Relaxed structures from a DFT study of C at the coincidence interface of Mo(110) with N-terminated WC-type TaN(0001)

They can include metastable forms and reference structures, such as a clean host or a free molecule. Learned potentials proposed many of the starting structures, and made any amorphous part.

A slab (CMo89N56Ta42), relaxed in r2SCAN with the first 43 atoms held:
188
Lattice="0 7.7175 0 -13.6428 0 0 0 0 34.03" pbc="T T F"
Ta -7.311 0.34 13.397
Ta -13.247 1.516 13.412
Ta -2.503 2.002 13.376
Ta -5.38 2.527 13.371
Ta -8.296 3.112 13.43
Ta -0.578 4.255 13.393
Ta -3.467 4.739 13.373
Ta -6.343 5.292 13.394
Ta -12.262 6.477 13.447
Ta -1.54 6.986 13.381
Ta -4.421 7.488 13.366
Ta -10.272 0.92 13.471
Ta -11.268 3.704 13.487
Ta -9.288 5.874 13.455
N -6.949 1.996 14.668
N -7.91 4.771 14.691
N -5.987 6.945 14.685
N -8.869 7.511 14.684
N -12.034 0.483 14.808
N -1.248 0.929 14.797
N -4.09 1.382 14.767
N -9.873 2.564 14.752
N -13.005 3.226 14.801
N -2.207 3.646 14.785
N -5.044 4.138 14.751
N -0.305 5.943 14.792
N -3.147 6.373 14.777
N -10.993 5.407 14.867
Mo -2.553 1.939 16.229
Mo -5.4 2.187 16.242
Mo -0.736 4.326 16.245
Mo -3.5 4.634 16.224
Mo -1.613 6.983 16.233
Mo -4.436 7.294 16.222
Mo -13.432 1.659 16.27
Mo -9.119 4.539 16.331
Mo -6.352 4.677 16.347
Mo -12.505 6.724 16.314
Mo -10.798 1.793 16.408
Mo -8.129 2.03 16.39
Mo -9.86 7.12 16.394
Mo -7.203 7.239 16.376
Mo -11.783 4.179 16.456
C -7.201 1.702 5.062
N -6.999 2.083 6.187
N -1.154 0.934 6.525
N -4.117 1.495 6.497
N -2.121 3.71 6.526
N -5.097 4.236 6.501
N -7.968 4.757 6.541
N -0.178 5.898 6.535
N -3.099 6.443 6.497
N -6.037 7.043 6.489
N -8.982 7.574 6.539
N -11.905 0.38 6.55
N -9.923 2.579 6.556
N -12.841 3.15 6.556
N -10.914 5.364 6.578
Ta -2.5 2.039 7.538
Ta -3.483 4.761 7.532
Ta -6.381 5.371 7.505
Ta -1.511 6.991 7.532
Ta -4.422 7.541 7.489
Ta -7.367 0.336 7.604
Ta -10.273 0.914 7.555
Ta -13.2 1.486 7.567
Ta -5.357 2.593 7.606
Ta -8.367 3.151 7.643
Ta -11.215 3.68 7.598
Ta -0.527 4.228 7.563
Ta -9.265 5.867 7.594
Ta -12.217 6.432 7.584
N -1.178 0.912 9.121
N -4.094 1.481 9.111
N -7.031 2.021 9.067
N -2.15 3.666 9.128
N -5.058 4.207 9.12
N -0.202 5.873 9.132
N -3.134 6.426 9.102
N -6.086 6.96 9.12
N -11.897 0.362 9.156
N -9.963 2.591 9.174
N -12.871 3.117 9.153
N -8.045 4.768 9.171
N -10.936 5.324 9.184
N -8.976 7.515 9.155
Ta -7.357 0.355 10.516
Ta -13.202 1.469 10.534
Ta -2.479 2.011 10.5
Ta -5.406 2.556 10.498
Ta -8.334 3.113 10.544
Ta -0.535 4.224 10.521
Ta -3.454 4.765 10.494
Ta -6.385 5.308 10.504
Ta -1.51 6.977 10.502
Ta -4.435 7.518 10.481
Ta -10.28 0.917 10.556
Ta -11.26 3.676 10.574
Ta -9.314 5.872 10.562
Ta -12.23 6.433 10.554
N -4.101 1.44 11.93
N -2.163 3.663 11.947
N -5.073 4.198 11.939
N -3.133 6.411 11.933
N -6.045 6.954 11.935
N -11.912 0.385 12.004
N -1.19 0.918 11.957
N -7.022 2.002 11.953
N -9.959 2.571 12.014
N -12.886 3.143 11.994
N -8.002 4.765 11.974
N -10.942 5.335 12.027
N -0.218 5.894 11.973
N -8.981 7.526 11.988
Mo -0.846 0.586 18.5
Mo -6.305 0.712 18.494
Mo -3.575 0.687 18.474
Mo -1.766 3.199 18.495
Mo -7.24 3.283 18.494
Mo -4.483 3.28 18.48
Mo -13.589 5.703 18.544
Mo -8.165 5.828 18.525
Mo -2.664 5.805 18.477
Mo -5.4 5.855 18.477
Mo -11.802 0.551 18.596
Mo -9.061 0.661 18.605
Mo -12.706 3.113 18.62
Mo -9.973 3.195 18.625
Mo -10.877 5.729 18.612
Mo -5.415 1.982 20.74
Mo -2.687 1.954 20.735
Mo -3.601 4.541 20.729
Mo -4.5 7.121 20.733
Mo -1.786 7.086 20.745
Mo -13.616 1.924 20.777
Mo -10.868 1.918 20.818
Mo -8.128 1.941 20.788
Mo -11.796 4.487 20.81
Mo -9.035 4.5 20.796
Mo -6.317 4.547 20.76
Mo -0.881 4.51 20.762
Mo -12.7 7.063 20.787
Mo -9.953 7.063 20.802
Mo -7.216 7.1 20.769
Mo -11.791 0.642 23.009
Mo -3.604 0.647 22.954
Mo -0.88 0.647 22.986
Mo -9.043 0.657 23.005
Mo -6.32 0.656 22.98
Mo -12.701 3.216 23.009
Mo -9.965 3.223 23.009
Mo -7.22 3.243 23.009
Mo -4.507 3.219 22.973
Mo -1.798 3.222 22.983
Mo -13.618 5.791 23
Mo -10.867 5.793 23.018
Mo -8.138 5.808 23.014
Mo -5.426 5.787 22.981
Mo -2.693 5.794 22.965
Mo -13.61 1.939 25.246
Mo -8.146 1.924 25.179
Mo -5.435 1.954 25.213
Mo -2.691 1.954 25.2
Mo -11.787 4.503 25.25
Mo -3.623 4.54 25.223
Mo -0.877 4.514 25.235
Mo -9.964 7.061 25.23
Mo -7.197 7.069 25.235
Mo -4.494 7.092 25.156
Mo -1.795 7.105 25.241
Mo -10.864 1.91 25.264
Mo -9.026 4.48 25.252
Mo -6.316 4.51 25.267
Mo -12.701 7.077 25.251
Mo -3.685 0.71 27.341
Mo -9.954 3.152 27.327
Mo -1.812 3.235 27.341
Mo -4.411 3.291 27.314
Mo -8.248 5.703 27.336
Mo -2.717 5.858 27.312
Mo -11.784 0.616 27.365
Mo -8.977 0.564 27.359
Mo -0.889 0.679 27.356
Mo -12.672 3.236 27.362
Mo -10.861 5.775 27.354
Mo -0.003 5.78 27.358
Mo -6.752 1.775 27.519
Mo -5.88 7.171 27.527

A slab (CMo89N56Ta42), relaxed in r2SCAN with the first 43 atoms held:
188
Lattice="0 7.7175 0 -13.6428 0 0 0 0 34.03" pbc="T T F"
Ta -7.311 0.34 13.397
Ta -13.247 1.516 13.412
Ta -2.503 2.002 13.376
Ta -5.38 2.527 13.371
Ta -8.296 3.112 13.43
Ta -0.578 4.255 13.393
Ta -3.467 4.739 13.373
Ta -6.343 5.292 13.394
Ta -12.262 6.477 13.447
Ta -1.54 6.986 13.381
Ta -4.421 7.488 13.366
Ta -10.272 0.92 13.471
Ta -11.268 3.704 13.487
Ta -9.288 5.874 13.455
N -6.949 1.996 14.668
N -7.91 4.771 14.691
N -5.987 6.945 14.685
N -8.869 7.511 14.684
N -12.034 0.483 14.808
N -1.248 0.929 14.797
N -4.09 1.382 14.767
N -9.873 2.564 14.752
N -13.005 3.226 14.801
N -2.207 3.646 14.785
N -5.044 4.138 14.751
N -0.305 5.943 14.792
N -3.147 6.373 14.777
N -10.993 5.407 14.867
Mo -2.553 1.939 16.229
Mo -5.4 2.187 16.242
Mo -0.736 4.326 16.245
Mo -3.5 4.634 16.224
Mo -1.613 6.983 16.233
Mo -4.436 7.294 16.222
Mo -13.432 1.659 16.27
Mo -9.119 4.539 16.331
Mo -6.352 4.677 16.347
Mo -12.505 6.724 16.314
Mo -10.798 1.793 16.408
Mo -8.129 2.03 16.39
Mo -9.86 7.12 16.394
Mo -7.203 7.239 16.376
Mo -11.783 4.179 16.456
N -1.128 0.95 6.517
N -4.053 1.507 6.498
N -6.98 2.057 6.526
N -12.823 3.148 6.547
N -2.102 3.709 6.507
N -5.028 4.264 6.503
N -7.954 4.81 6.542
N -0.155 5.908 6.531
N -3.077 6.467 6.499
N -6.004 7.02 6.512
N -11.85 0.389 6.557
N -9.902 2.596 6.564
N -10.876 5.35 6.565
N -8.929 7.562 6.554
Ta -2.456 2.037 7.529
Ta -5.387 2.59 7.528
Ta -3.432 4.795 7.524
Ta -6.364 5.345 7.542
Ta -1.482 6.996 7.541
Ta -4.409 7.552 7.521
Ta -7.343 0.38 7.556
Ta -10.27 0.921 7.597
Ta -13.18 1.476 7.572
Ta -8.32 3.134 7.576
Ta -11.241 3.676 7.6
Ta -0.508 4.236 7.557
Ta -9.296 5.885 7.591
Ta -12.21 6.433 7.588
N -1.174 0.915 9.124
N -4.11 1.458 9.104
N -7.051 2.009 9.132
N -2.151 3.668 9.113
N -5.091 4.213 9.109
N -8.026 4.767 9.15
N -0.198 5.879 9.139
N -3.13 6.421 9.106
N -6.072 6.968 9.118
N -11.9 0.367 9.166
N -9.968 2.568 9.173
N -12.867 3.125 9.156
N -10.934 5.325 9.175
N -8.999 7.526 9.162
Ta -7.361 0.352 10.521
Ta -13.203 1.473 10.536
Ta -2.483 2.011 10.493
Ta -5.409 2.554 10.493
Ta -8.336 3.112 10.542
Ta -0.534 4.226 10.519
Ta -3.458 4.762 10.489
Ta -6.385 5.311 10.509
Ta -1.508 6.977 10.504
Ta -4.433 7.515 10.487
Ta -10.284 0.916 10.566
Ta -11.256 3.676 10.572
Ta -9.31 5.872 10.559
Ta -12.229 6.434 10.555
N -4.101 1.441 11.929
N -2.164 3.663 11.944
N -5.073 4.196 11.937
N -3.132 6.407 11.933
N -6.044 6.954 11.939
N -11.914 0.385 12.007
N -1.191 0.92 11.956
N -7.022 2.002 11.95
N -9.959 2.572 12.016
N -12.885 3.145 11.994
N -8.001 4.765 11.974
N -10.94 5.336 12.027
N -0.218 5.893 11.973
N -8.981 7.523 11.99
Mo -0.847 0.588 18.501
Mo -6.307 0.711 18.498
Mo -3.576 0.689 18.474
Mo -1.767 3.203 18.492
Mo -7.24 3.283 18.495
Mo -4.483 3.279 18.485
Mo -13.588 5.706 18.541
Mo -8.165 5.828 18.527
Mo -2.667 5.811 18.475
Mo -5.399 5.857 18.479
Mo -11.801 0.557 18.597
Mo -9.058 0.662 18.604
Mo -12.707 3.117 18.618
Mo -9.971 3.195 18.625
Mo -10.878 5.731 18.61
Mo -2.692 1.946 20.735
Mo -5.415 1.982 20.738
Mo -3.605 4.541 20.734
Mo -4.508 7.121 20.74
Mo -1.79 7.086 20.742
Mo -13.622 1.93 20.77
Mo -10.862 1.917 20.816
Mo -8.119 1.944 20.797
Mo -11.793 4.491 20.809
Mo -9.032 4.507 20.794
Mo -6.319 4.548 20.759
Mo -0.89 4.512 20.759
Mo -12.706 7.068 20.78
Mo -9.949 7.072 20.798
Mo -7.218 7.103 20.776
Mo -11.8 0.655 22.994
Mo -9.025 0.662 23.028
Mo -6.324 0.65 23.018
Mo -3.613 0.656 22.974
Mo -0.884 0.651 22.979
Mo -12.704 3.224 22.998
Mo -9.96 3.227 23.011
Mo -7.233 3.224 23.011
Mo -4.508 3.215 22.963
Mo -1.794 3.227 22.974
Mo -13.62 5.796 22.992
Mo -10.878 5.802 22.993
Mo -8.129 5.807 23.015
Mo -5.421 5.802 22.99
Mo -2.698 5.797 22.972
Mo -2.684 1.936 25.209
Mo -13.605 1.952 25.237
Mo -10.866 1.958 25.242
Mo -11.789 4.521 25.24
Mo -9.052 4.534 25.215
Mo -6.286 4.47 25.185
Mo -3.591 4.502 25.223
Mo -0.874 4.517 25.236
Mo -12.71 7.085 25.229
Mo -10.009 7.124 25.172
Mo -4.49 7.071 25.217
Mo -1.781 7.09 25.22
Mo -8.144 1.942 25.302
Mo -5.439 1.919 25.26
Mo -7.234 7.039 25.352
C -8.779 6.28 26.819
Mo -11.8 0.647 27.345
Mo -9.049 0.608 27.338
Mo -4.451 3.218 27.344
Mo -10.809 5.779 27.332
Mo -6.216 0.65 27.382
Mo -3.585 0.683 27.357
Mo -0.866 0.678 27.366
Mo -12.68 3.238 27.383
Mo -10.038 3.176 27.364
Mo -1.802 3.231 27.358
Mo -7.695 4.694 27.421
Mo -13.598 5.8 27.357
Mo -5.296 5.819 27.351
Mo -2.676 5.831 27.369

A slab (CMo88N56Ta42), relaxed in r2SCAN with the first 43 atoms held:
187
Lattice="0 7.7175 0 -13.6428 0 0 0 0 34.03" pbc="T T F"
Ta -7.311 0.34 13.397
Ta -13.247 1.516 13.412
Ta -2.503 2.002 13.376
Ta -5.38 2.527 13.371
Ta -8.296 3.112 13.43
Ta -0.578 4.255 13.393
Ta -3.467 4.739 13.373
Ta -6.343 5.292 13.394
Ta -12.262 6.477 13.447
Ta -1.54 6.986 13.381
Ta -4.421 7.488 13.366
Ta -10.272 0.92 13.471
Ta -11.268 3.704 13.487
Ta -9.288 5.874 13.455
N -6.949 1.996 14.668
N -7.91 4.771 14.691
N -5.987 6.945 14.685
N -8.869 7.511 14.684
N -12.034 0.483 14.808
N -1.248 0.929 14.797
N -4.09 1.382 14.767
N -9.873 2.564 14.752
N -13.005 3.226 14.801
N -2.207 3.646 14.785
N -5.044 4.138 14.751
N -0.305 5.943 14.792
N -3.147 6.373 14.777
N -10.993 5.407 14.867
Mo -2.553 1.939 16.229
Mo -5.4 2.187 16.242
Mo -0.736 4.326 16.245
Mo -3.5 4.634 16.224
Mo -1.613 6.983 16.233
Mo -4.436 7.294 16.222
Mo -13.432 1.659 16.27
Mo -9.119 4.539 16.331
Mo -6.352 4.677 16.347
Mo -12.505 6.724 16.314
Mo -10.798 1.793 16.408
Mo -8.129 2.03 16.39
Mo -9.86 7.12 16.394
Mo -7.203 7.239 16.376
Mo -11.783 4.179 16.456
N -1.131 0.949 6.517
N -4.055 1.506 6.498
N -6.983 2.056 6.526
N -12.826 3.147 6.547
N -2.105 3.708 6.507
N -5.031 4.263 6.503
N -7.957 4.809 6.543
N -0.157 5.907 6.531
N -3.08 6.466 6.5
N -6.007 7.018 6.512
N -11.853 0.388 6.557
N -9.905 2.595 6.564
N -10.879 5.349 6.565
N -8.931 7.56 6.554
Ta -2.457 2.037 7.529
Ta -5.387 2.59 7.528
Ta -3.433 4.795 7.524
Ta -6.365 5.344 7.542
Ta -1.482 6.996 7.541
Ta -4.41 7.551 7.521
Ta -7.344 0.38 7.556
Ta -10.271 0.921 7.597
Ta -13.181 1.476 7.572
Ta -8.321 3.133 7.576
Ta -11.241 3.676 7.6
Ta -0.509 4.236 7.557
Ta -9.297 5.885 7.591
Ta -12.211 6.433 7.588
N -1.173 0.915 9.124
N -4.11 1.458 9.104
N -7.05 2.009 9.132
N -2.151 3.668 9.113
N -5.091 4.213 9.109
N -8.026 4.767 9.15
N -0.197 5.879 9.14
N -3.129 6.421 9.106
N -6.071 6.968 9.118
N -11.9 0.367 9.166
N -9.968 2.568 9.173
N -12.867 3.125 9.156
N -10.934 5.325 9.175
N -8.999 7.526 9.162
Ta -7.361 0.352 10.521
Ta -13.203 1.473 10.536
Ta -2.483 2.011 10.494
Ta -5.409 2.554 10.493
Ta -8.336 3.112 10.542
Ta -0.534 4.226 10.519
Ta -3.458 4.762 10.489
Ta -6.385 5.311 10.509
Ta -1.508 6.977 10.504
Ta -4.433 7.515 10.487
Ta -10.284 0.916 10.566
Ta -11.256 3.676 10.572
Ta -9.31 5.872 10.559
Ta -12.229 6.434 10.555
N -4.101 1.441 11.929
N -2.164 3.663 11.943
N -5.073 4.197 11.937
N -3.132 6.407 11.933
N -6.044 6.954 11.939
N -11.914 0.385 12.007
N -1.191 0.92 11.956
N -7.022 2.002 11.95
N -9.959 2.572 12.016
N -12.886 3.145 11.994
N -8.001 4.765 11.974
N -10.94 5.336 12.027
N -0.218 5.893 11.973
N -8.982 7.523 11.99
Mo -0.85 0.586 18.499
Mo -6.305 0.713 18.498
Mo -3.578 0.688 18.476
Mo -1.769 3.198 18.497
Mo -7.239 3.282 18.497
Mo -4.486 3.278 18.483
Mo -13.591 5.704 18.542
Mo -8.165 5.827 18.526
Mo -2.669 5.806 18.478
Mo -5.401 5.856 18.482
Mo -11.803 0.553 18.591
Mo -9.058 0.662 18.608
Mo -12.708 3.114 18.616
Mo -9.972 3.195 18.625
Mo -10.876 5.73 18.609
Mo -5.415 1.984 20.749
Mo -2.694 1.952 20.736
Mo -3.608 4.538 20.733
Mo -4.506 7.123 20.743
Mo -1.795 7.088 20.748
Mo -13.616 1.925 20.772
Mo -10.863 1.92 20.813
Mo -8.122 1.946 20.795
Mo -11.793 4.494 20.806
Mo -9.027 4.501 20.794
Mo -6.313 4.545 20.76
Mo -0.888 4.508 20.759
Mo -12.706 7.065 20.776
Mo -9.952 7.069 20.792
Mo -7.214 7.102 20.772
Mo -11.788 0.644 23.004
Mo -0.88 0.642 22.971
Mo -9.038 0.669 23.013
Mo -6.312 0.667 23.009
Mo -3.616 0.656 22.982
Mo -12.703 3.217 22.991
Mo -9.964 3.227 23.008
Mo -7.211 3.242 23.031
Mo -4.506 3.217 22.993
Mo -1.803 3.221 22.977
Mo -13.618 5.792 22.981
Mo -10.872 5.797 22.993
Mo -8.145 5.798 22.991
Mo -5.428 5.784 22.995
Mo -2.698 5.783 22.968
Mo -13.605 1.94 25.221
Mo -10.881 1.931 25.246
Mo -2.671 1.919 25.194
Mo -8.156 1.999 25.23
Mo -11.786 4.528 25.218
Mo -9.042 4.517 25.241
Mo -0.87 4.501 25.215
Mo -12.698 7.081 25.231
Mo -9.961 7.096 25.229
Mo -7.216 7.068 25.182
Mo -4.469 7.054 25.174
Mo -1.777 7.076 25.216
Mo -6.319 4.53 25.263
Mo -3.624 4.497 25.252
Mo -5.466 1.927 25.367
C -6.977 1.072 26.729
Mo -8.963 0.528 27.296
Mo -3.482 0.664 27.339
Mo -13.624 5.774 27.346
Mo -8.282 5.751 27.346
Mo -2.644 5.818 27.322
Mo -11.799 0.606 27.361
Mo -0.859 0.69 27.354
Mo -12.647 3.221 27.371
Mo -10.109 3.249 27.351
Mo -4.297 3.189 27.37
Mo -1.804 3.252 27.357
Mo -10.867 5.796 27.374
Mo -5.896 7.293 27.409

A slab (Mo88N56Ta42), relaxed in r2SCAN with the first 43 atoms held:
186
Lattice="0 7.7175 0 -13.6428 0 0 0 0 34.03" pbc="T T F"
Ta -7.311 0.34 13.397
Ta -13.246 1.516 13.412
Ta -2.503 2.002 13.376
Ta -5.38 2.526 13.371
Ta -8.296 3.111 13.43
Ta -0.578 4.255 13.393
Ta -3.467 4.739 13.373
Ta -6.343 5.292 13.394
Ta -12.262 6.476 13.447
Ta -1.54 6.986 13.381
Ta -4.42 7.487 13.366
Ta -10.272 0.92 13.471
Ta -11.268 3.704 13.487
Ta -9.288 5.873 13.455
N -6.949 1.996 14.668
N -7.91 4.77 14.691
N -5.987 6.945 14.685
N -8.869 7.51 14.684
N -12.034 0.483 14.808
N -1.248 0.929 14.797
N -4.09 1.382 14.767
N -9.873 2.564 14.752
N -13.005 3.226 14.8
N -2.207 3.645 14.785
N -5.044 4.138 14.751
N -0.305 5.942 14.792
N -3.147 6.372 14.777
N -10.993 5.406 14.867
Mo -2.553 1.938 16.229
Mo -5.4 2.187 16.242
Mo -0.736 4.326 16.245
Mo -3.5 4.633 16.224
Mo -1.613 6.983 16.233
Mo -4.436 7.294 16.222
Mo -13.432 1.659 16.27
Mo -9.119 4.539 16.331
Mo -6.351 4.676 16.347
Mo -12.505 6.724 16.314
Mo -10.798 1.793 16.409
Mo -8.129 2.029 16.39
Mo -9.86 7.12 16.393
Mo -7.203 7.239 16.376
Mo -11.783 4.179 16.456
N -1.128 0.948 6.517
N -4.051 1.506 6.497
N -6.979 2.056 6.526
N -12.823 3.147 6.547
N -2.101 3.707 6.506
N -5.027 4.263 6.503
N -7.953 4.809 6.543
N -0.154 5.906 6.531
N -3.076 6.465 6.499
N -6.003 7.019 6.512
N -11.85 0.387 6.557
N -9.901 2.595 6.564
N -10.875 5.349 6.565
N -8.928 7.561 6.555
Ta -2.456 2.037 7.529
Ta -5.386 2.59 7.528
Ta -3.431 4.795 7.523
Ta -6.364 5.344 7.542
Ta -1.481 6.996 7.541
Ta -4.409 7.551 7.521
Ta -7.343 0.38 7.557
Ta -10.27 0.921 7.598
Ta -13.18 1.475 7.572
Ta -8.32 3.133 7.577
Ta -11.24 3.676 7.6
Ta -0.508 4.236 7.557
Ta -9.296 5.885 7.591
Ta -12.21 6.433 7.588
N -1.174 0.915 9.124
N -4.11 1.458 9.104
N -7.051 2.01 9.132
N -2.151 3.669 9.113
N -5.092 4.213 9.109
N -8.026 4.768 9.15
N -0.198 5.879 9.139
N -3.13 6.421 9.105
N -6.072 6.968 9.118
N -11.9 0.367 9.166
N -9.968 2.568 9.173
N -12.867 3.125 9.156
N -10.934 5.325 9.175
N -8.999 7.526 9.162
Ta -7.361 0.352 10.521
Ta -13.202 1.473 10.536
Ta -2.483 2.011 10.493
Ta -5.409 2.554 10.493
Ta -8.336 3.112 10.542
Ta -0.533 4.226 10.519
Ta -3.458 4.762 10.489
Ta -6.385 5.311 10.509
Ta -1.508 6.977 10.504
Ta -4.433 7.515 10.486
Ta -10.284 0.916 10.566
Ta -11.256 3.676 10.572
Ta -9.31 5.872 10.559
Ta -12.229 6.434 10.555
N -4.101 1.441 11.929
N -2.164 3.663 11.944
N -5.074 4.197 11.937
N -3.132 6.407 11.933
N -6.044 6.954 11.939
N -11.914 0.386 12.007
N -1.191 0.92 11.955
N -7.022 2.002 11.95
N -9.959 2.572 12.016
N -12.885 3.146 11.994
N -8.001 4.765 11.974
N -10.94 5.336 12.027
N -0.218 5.893 11.973
N -8.981 7.523 11.99
Mo -0.845 0.584 18.499
Mo -6.303 0.712 18.496
Mo -3.576 0.687 18.477
Mo -1.766 3.198 18.496
Mo -7.238 3.28 18.497
Mo -4.483 3.279 18.484
Mo -13.586 5.704 18.542
Mo -8.162 5.827 18.528
Mo -2.665 5.807 18.474
Mo -5.398 5.856 18.481
Mo -11.799 0.552 18.593
Mo -9.055 0.661 18.608
Mo -12.705 3.114 18.617
Mo -9.97 3.193 18.622
Mo -10.873 5.728 18.61
Mo -2.685 1.948 20.726
Mo -5.413 1.981 20.744
Mo -3.606 4.538 20.732
Mo -4.501 7.119 20.74
Mo -1.79 7.084 20.742
Mo -13.611 1.922 20.767
Mo -10.856 1.916 20.813
Mo -8.119 1.941 20.795
Mo -11.785 4.487 20.808
Mo -9.022 4.501 20.798
Mo -6.313 4.546 20.759
Mo -0.885 4.509 20.76
Mo -12.699 7.061 20.778
Mo -9.947 7.066 20.793
Mo -7.212 7.097 20.773
Mo -11.784 0.646 22.994
Mo -3.612 0.642 22.97
Mo -0.878 0.64 22.972
Mo -9.026 0.657 23.017
Mo -6.315 0.651 23.012
Mo -12.696 3.215 22.986
Mo -9.947 3.22 23.021
Mo -7.211 3.24 23.03
Mo -4.493 3.217 22.962
Mo -1.795 3.216 22.963
Mo -13.612 5.788 22.978
Mo -10.861 5.793 22.999
Mo -8.144 5.803 23.004
Mo -5.424 5.784 23.003
Mo -2.701 5.794 22.978
Mo -13.604 1.938 25.215
Mo -10.867 1.943 25.232
Mo -2.678 1.903 25.187
Mo -5.434 1.95 25.245
Mo -11.782 4.525 25.216
Mo -6.307 4.504 25.186
Mo -3.607 4.511 25.232
Mo -0.868 4.491 25.2
Mo -12.694 7.076 25.22
Mo -9.965 7.112 25.214
Mo -1.781 7.071 25.21
Mo -8.122 1.945 25.285
Mo -9.029 4.505 25.263
Mo -7.193 7.063 25.26
Mo -4.509 7.067 25.263
Mo -6.307 0.655 27.238
Mo -11.796 0.599 27.345
Mo -9.068 0.61 27.332
Mo -3.578 0.678 27.32
Mo -0.859 0.696 27.336
Mo -4.322 3.095 27.333
Mo -12.666 3.239 27.344
Mo -10.076 3.222 27.328
Mo -13.635 5.776 27.337
Mo -2.582 5.783 27.313
Mo -8.321 5.905 27.343
Mo -1.817 3.22 27.358
Mo -10.837 5.793 27.37
